Relaxed structures: R-3m NaInSe2(10-11) on R-3m TlErS2(0001)

4 cells of NaInSe2(10-11) on 8 of TlErS2(0001), with [1-210] along [11-20]; the film is strained by −0.9% and −2.3% in the plane and +1.1% along its normal. The learned potential PET-MAD placed the film on the substrate, for up to three pairs of terminations. DFT then relaxed up to 6 Å on each side of the interface, with the rest of the substrate held and the rest of the film rigid, and the same atoms of each slab alone.

The interface (24 Er, 28 In, 28 Na, 48 S, 56 Se and 24 Tl atoms), relaxed in r2SCAN+rVV10:
208
Lattice="3.9454 -6.8336 0 13.8088 3.4168 0 0 0 60.48" pbc="T T F"
Tl 5.825 -3.468 6.878
Tl 13.716 -3.468 6.878
Tl 3.853 -0.051 6.878
Tl 11.743 -0.051 6.878
S 7.854 -4.573 8.74
S 5.881 -1.156 8.74
S 13.772 -1.156 8.74
S 11.799 2.261 8.74
S 3.97 -4.535 8.806
S 11.86 -4.535 8.806
S 1.997 -1.118 8.806
S 9.888 -1.118 8.806
Er 7.904 -2.268 10.246
Er 15.794 -2.268 10.246
Er 5.931 1.149 10.246
Er 13.822 1.149 10.246
Er 5.901 -5.7 10.323
Er 3.929 -2.284 10.323
Er 11.819 -2.283 10.323
Er 9.847 1.133 10.323
S 5.948 -3.393 11.813
S 9.831 -3.431 11.792
S 13.839 -3.393 11.813
S 3.975 0.024 11.813
S 7.858 -0.014 11.792
S 11.866 0.023 11.813
S 15.749 -0.014 11.792
S 13.776 3.403 11.792
Tl 3.945 -4.556 14.044
Tl 7.891 -4.556 14.044
Tl 11.836 -4.556 14.044
Tl 1.973 -1.139 14.044
Tl 5.918 -1.139 14.044
Tl 9.863 -1.139 14.044
Tl 13.809 -1.139 14.044
Tl 11.836 2.278 14.044
S 5.918 -5.695 16.3
S 3.945 -2.278 16.3
S 7.891 -2.278 16.3
S 11.836 -2.278 16.3
S 15.781 -2.278 16.3
S 5.918 1.139 16.3
S 9.863 1.139 16.3
S 13.809 1.139 16.3
Er 1.973 -3.417 17.779
Er 5.918 -3.417 17.779
Er 9.863 -3.417 17.779
Er 13.809 -3.417 17.779
Er 0 0 17.779
Er 3.945 0 17.779
Er 7.891 0 17.779
Er 11.836 0 17.779
S 3.945 -4.556 19.257
S 7.891 -4.556 19.257
S 11.836 -4.556 19.257
S 1.973 -1.139 19.257
S 5.918 -1.139 19.257
S 9.863 -1.139 19.257
S 13.809 -1.139 19.257
S 11.836 2.278 19.257
Tl 5.918 -5.695 21.514
Tl 3.945 -2.278 21.514
Tl 7.891 -2.278 21.514
Tl 11.836 -2.278 21.514
Tl 15.781 -2.278 21.514
Tl 5.918 1.139 21.514
Tl 9.863 1.139 21.514
Tl 13.809 1.139 21.514
S 9.861 -3.418 23.74
S 7.895 0.003 23.74
S 3.958 -6.826 23.814
S 2.007 -3.396 23.796
S 5.884 -3.446 23.776
S 13.815 -3.437 23.751
S 3.902 -0.014 23.776
S 11.821 0.017 23.751
Er 7.887 -4.557 25.244
Er 11.821 -4.542 25.21
Er 9.867 -1.158 25.21
Er 5.912 -1.142 25.194
Er 13.806 -1.14 25.22
Er 3.929 -4.577 25.299
Er 1.946 -1.142 25.299
Er 11.85 2.287 25.28
S 7.879 -2.275 26.663
S 11.837 -2.277 26.692
S 15.731 -2.28 26.726
S 5.914 1.129 26.663
S 9.852 1.133 26.736
S 13.781 1.098 26.725
S 5.95 -5.676 26.791
S 3.974 -2.26 26.81
Na 7.797 -0.053 28.163
Na 15.76 -0.011 28.336
Tl 5.981 -3.485 28.849
Tl 3.917 0.091 28.849
Tl 13.599 -3.482 28.882
Tl 11.674 -0.147 28.881
Se 10.448 -3.075 30.39
Se 3.492 -4.786 30.464
Se 1.544 -1.411 30.463
Se 8.71 0.478 30.664
In 8.397 -2.008 31.676
In 6.402 1.448 31.676
In 13.231 3.086 31.651
In 15.225 -0.319 31.765
Se 5.818 -1.196 32.235
Se 7.745 -4.639 32.338
Se 14.623 -2.944 32.379
Se 12.653 0.47 32.379
Na 4.974 -3.949 32.978
Na 11.849 -2.269 32.97
Na 3.011 -0.55 32.978
Na 9.939 1.185 33.193
Se 4.283 -6.636 34.108
Se 11.176 -4.922 34.158
Se 2.334 -3.205 34.172
Se 9.213 -1.523 34.158
In 8.649 -4.121 34.933
In 15.572 -2.405 34.944
In 6.686 -0.698 34.923
In 13.597 1.016 34.944
Se 6.234 -3.245 35.822
Se 13.138 -1.536 35.822
Se 4.261 0.172 35.822
Se 11.166 1.88 35.822
Na 5.478 -5.94 36.653
Na 12.382 -4.232 36.653
Na 3.505 -2.523 36.653
Na 10.409 -0.815 36.653
Se 9.654 -3.51 37.487
Se 16.558 -1.802 37.487
Se 7.681 -0.093 37.487
Se 14.586 1.615 37.487
In 7.211 -2.663 38.373
In 14.116 -0.955 38.373
In 5.239 0.753 38.373
In 12.143 2.462 38.373
Se 6.741 -5.23 39.26
Se 13.645 -3.521 39.26
Se 4.768 -1.813 39.26
Se 11.673 -0.105 39.26
Na 4.012 -4.508 40.091
Na 10.916 -2.8 40.091
Na 2.039 -1.091 40.091
Na 8.944 0.617 40.091
Se 8.188 -2.078 40.925
Se 15.093 -0.37 40.925
Se 6.215 1.338 40.925
Se 13.12 3.047 40.925
In 7.718 -4.649 41.811
In 14.623 -2.94 41.811
In 5.746 -1.232 41.811
In 12.65 0.477 41.811
Se 5.276 -3.798 42.698
Se 12.18 -2.09 42.698
Se 3.303 -0.381 42.698
Se 10.207 1.327 42.698
Na 4.519 -6.493 43.53
Na 11.424 -4.785 43.53
Na 2.546 -3.076 43.53
Na 9.451 -1.368 43.53
Se 8.695 -4.064 44.364
Se 15.6 -2.355 44.364
Se 6.723 -0.647 44.364
Se 13.627 1.062 44.364
In 6.253 -3.217 45.249
In 13.157 -1.508 45.249
In 4.28 0.2 45.249
In 11.185 1.909 45.249
Se 5.783 -5.783 46.136
Se 12.687 -4.075 46.136
Se 3.81 -2.366 46.136
Se 10.714 -0.658 46.136
Na 3.054 -5.062 46.968
Na 9.958 -3.353 46.968
Na 1.081 -1.645 46.968
Na 7.985 0.064 46.968
Se 7.23 -2.632 47.802
Se 14.134 -0.923 47.802
Se 5.257 0.785 47.802
Se 12.162 2.493 47.802
In 6.776 -5.178 48.659
In 13.68 -3.469 48.659
In 4.805 -1.766 48.701
In 11.709 -0.057 48.701
Se 4.27 -4.376 49.468
Se 11.175 -2.667 49.468
Se 2.272 -0.933 49.458
Se 9.176 0.775 49.458
Na 8.46 -1.902 50.534
Na 15.364 -0.194 50.534
Na 6.542 1.477 50.561
Na 13.446 3.185 50.561
Se 7.715 -4.662 51.283
Se 14.619 -2.954 51.283
Se 5.687 -1.237 51.265
Se 12.591 0.472 51.265
In 3.099 -0.49 51.944
In 10.003 1.219 51.944
In 5.092 -3.845 51.958
In 11.997 -2.137 51.958
Se 2.929 -2.861 53.126
Se 9.833 -1.152 53.126
Se 5.006 -6.179 53.206
Se 11.91 -4.471 53.206
Na 9.164 -3.858 53.576
Na 16.068 -2.15 53.576

The strained slab of R-3m NaInSe2(10-11) alone (28 In, 28 Na and 56 Se atoms), relaxed in r2SCAN+rVV10:
112
Lattice="3.9454 -6.8336 0 13.8088 3.4168 0 0 0 38.4" pbc="T T F"
Na 4.299 -2.034 7.364
Na 11.202 -0.326 7.365
Se 1.551 -1.404 7.82
Se 8.454 0.304 7.821
Se 3.596 -4.747 7.869
Se 10.5 -3.039 7.87
In 8.357 -2.035 9.052
In 15.262 -0.326 9.052
In 6.399 1.435 9.065
In 13.304 3.144 9.065
Se 7.762 -4.646 9.738
Se 14.666 -2.937 9.738
Se 5.737 -1.218 9.713
Se 12.641 0.49 9.713
Na 2.966 -0.527 10.43
Na 9.87 1.181 10.429
Na 4.987 -3.983 10.454
Na 11.891 -2.274 10.455
Se 4.28 -6.654 11.545
Se 11.185 -4.946 11.545
Se 2.28 -3.213 11.537
Se 9.185 -1.505 11.537
In 8.648 -4.117 12.307
In 15.552 -2.408 12.307
In 6.68 -0.7 12.35
In 13.584 1.008 12.35
Se 6.221 -3.248 13.21
Se 13.126 -1.539 13.21
Se 4.249 0.169 13.21
Se 11.153 1.877 13.21
Na 5.465 -5.943 14.041
Na 12.369 -4.235 14.041
Na 3.492 -2.526 14.041
Na 10.397 -0.818 14.041
Se 9.641 -3.513 14.875
Se 16.546 -1.805 14.875
Se 7.668 -0.096 14.875
Se 14.573 1.612 14.875
In 7.199 -2.667 15.761
In 14.103 -0.958 15.761
In 5.226 0.75 15.761
In 12.13 2.459 15.761
Se 6.728 -5.233 16.648
Se 13.633 -3.525 16.648
Se 4.756 -1.816 16.648
Se 11.66 -0.108 16.648
Na 3.999 -4.511 17.479
Na 10.904 -2.803 17.479
Na 2.027 -1.095 17.479
Na 8.931 0.614 17.479
Se 8.175 -2.082 18.313
Se 15.08 -0.373 18.313
Se 6.203 1.335 18.313
Se 13.107 3.044 18.313
In 7.706 -4.652 19.199
In 14.61 -2.943 19.199
In 5.733 -1.235 19.199
In 12.637 0.474 19.199
Se 5.263 -3.801 20.086
Se 12.167 -2.093 20.086
Se 3.29 -0.384 20.086
Se 10.195 1.324 20.086
Na 4.506 -6.496 20.918
Na 11.411 -4.788 20.918
Na 2.534 -3.08 20.918
Na 9.438 -1.371 20.918
Se 8.683 -4.067 21.752
Se 15.587 -2.358 21.752
Se 6.71 -0.65 21.752
Se 13.614 1.059 21.752
In 6.24 -3.22 22.637
In 13.145 -1.511 22.637
In 4.268 0.197 22.637
In 11.172 1.905 22.637
Se 5.77 -5.786 23.524
Se 12.674 -4.078 23.524
Se 3.797 -2.369 23.524
Se 10.702 -0.661 23.524
Na 3.041 -5.065 24.356
Na 9.945 -3.356 24.356
Na 1.068 -1.648 24.356
Na 7.973 0.06 24.356
Se 7.217 -2.635 25.19
Se 14.121 -0.927 25.19
Se 5.244 0.782 25.19
Se 12.149 2.49 25.19
In 6.763 -5.181 26.047
In 13.667 -3.473 26.047
In 4.792 -1.769 26.089
In 11.697 -0.06 26.089
Se 2.259 -0.937 26.846
Se 9.164 0.772 26.846
Se 4.258 -4.379 26.855
Se 11.162 -2.67 26.855
Na 8.447 -1.905 27.921
Na 15.351 -0.197 27.921
Na 6.529 1.474 27.949
Na 13.433 3.182 27.949
Se 7.702 -4.666 28.671
Se 14.607 -2.957 28.671
Se 5.674 -1.24 28.653
Se 12.579 0.469 28.653
In 5.08 -3.848 29.345
In 11.984 -2.14 29.345
In 3.086 -0.493 29.332
In 9.991 1.216 29.332
Se 2.916 -2.864 30.514
Se 9.821 -1.155 30.514
Se 4.993 -6.182 30.594
Se 11.898 -4.474 30.594
Na 9.151 -3.861 30.963
Na 16.055 -2.153 30.963
